Relaxed crystal structures

KLaPdO3 (C2/m), relaxed in PBE:
{"group": "C2/m", "cell": {"a": 13.509, "b": 4.002, "c": 7.629, "beta": 105.47}, "sites": [["K", "4i", 0.1425, 0, 0.0658], ["La", "4i", 0.1503, 0, 0.5831], ["Pd", "4i", 0.493, 0, 0.7257], ["O", "4i", 0.0075, 0, 0.3095], ["O", "4i", 0.3329, 0, 0.6364], ["O", "4i", 0.3494, 0, 0.2174]]}

LaZnPO (R-3m), relaxed in PBE:
{"group": "R-3m", "cell": {"a": 4.047, "c": 31.611}, "sites": [["La", "6c", 0, 0, 0.382], ["Zn", "6c", 0, 0, 0.196], ["P", "6c", 0, 0, 0.1153], ["O", "6c", 0, 0, 0.3051]]}

La2CuPO2 (P63/mmc), relaxed in PBE:
{"group": "P6_3/mmc", "cell": {"a": 4.053, "c": 15.214}, "sites": [["La", "4f", "1/3", "2/3", 0.1017], ["O", "4f", "1/3", "2/3", 0.941], ["P", "2b", 0, 0, 0.25], ["Cu", "2d", "1/3", "2/3", 0.75]]}

Ba2LaBiO6 (C2/m), relaxed in PBE:
{"group": "I2/m", "cell": {"a": 6.306, "b": 6.258, "c": 8.836, "beta": 90.74}, "sites": [["Ba", "4i", 0.5103, 0, 0.2475], ["La", "2a", 0, 0, 0], ["Bi", "2c", 0, 0, 0.5], ["O", "4i", 0.081, 0, 0.2647], ["O", "8j", 0.2653, 0.2599, 0.9546]]}

La2GeP2O2 (P-4m2), relaxed in PBE:
{"group": "P-4m2", "cell": {"a": 3.96, "c": 8.982}, "sites": [["La", "2g", 0, 0.5, 0.1427], ["P", "2g", 0, 0.5, 0.6595], ["Ge", "1d", 0, 0, 0.5], ["O", "1a", 0, 0, 0], ["O", "1b", 0.5, 0.5, 0]]}

AgLaO3 (Pbcm), relaxed in PBE:
{"group": "Pbcm", "cell": {"a": 4.047, "b": 13.227, "c": 5.73}, "sites": [["La", "4d", 0.7396, 0.081, 0.75], ["Ag", "4d", 0.0813, 0.1719, 0.25], ["O", "4c", 0.8342, 0.25, 0], ["O", "8e", 0.2557, 0.0784, 0.0056]]}
